Relaxed crystal structures

TcTe2Cl12 (R-3m), relaxed in r2SCAN+rVV10:
{"group": "R-3m", "cell": {"a": 10.843, "c": 17.879}, "sites": [["Tc", "3a", 0, 0, 0], ["Te", "6c", 0, 0, 0.2024], ["Cl", "18h", 0.102, 0.898, 0.0775], ["Cl", "18h", 0.1068, 0.8932, 0.7305]]}

TcCl3 (C2/m), relaxed in r2SCAN+rVV10:
{"group": "C2/m", "cell": {"a": 6.027, "b": 9.573, "c": 6.209, "beta": 107.91}, "sites": [["Tc", "4g", 0, 0.1408, 0], ["Cl", "4i", 0.2491, 0, 0.2694], ["Cl", "8j", 0.235, 0.3306, 0.2201]]}

W2TeCl5 (C2/m), relaxed in r2SCAN+rVV10:
{"group": "C2/m", "cell": {"a": 24.054, "b": 5.756, "c": 6.136, "beta": 105.7}, "sites": [["W", "8j", 0.8692, 0.2205, 0.877], ["Te", "4i", 0.9592, 0, 0.7807], ["Cl", "4i", 0.8633, 0, 0.2084], ["Cl", "4i", 0.789, 0, 0.6422], ["Cl", "4i", 0.9365, 0.5, 0.1197], ["Cl", "4i", 0.7971, 0.5, 0.9531], ["Cl", "4i", 0.8664, 0.5, 0.5691]]}
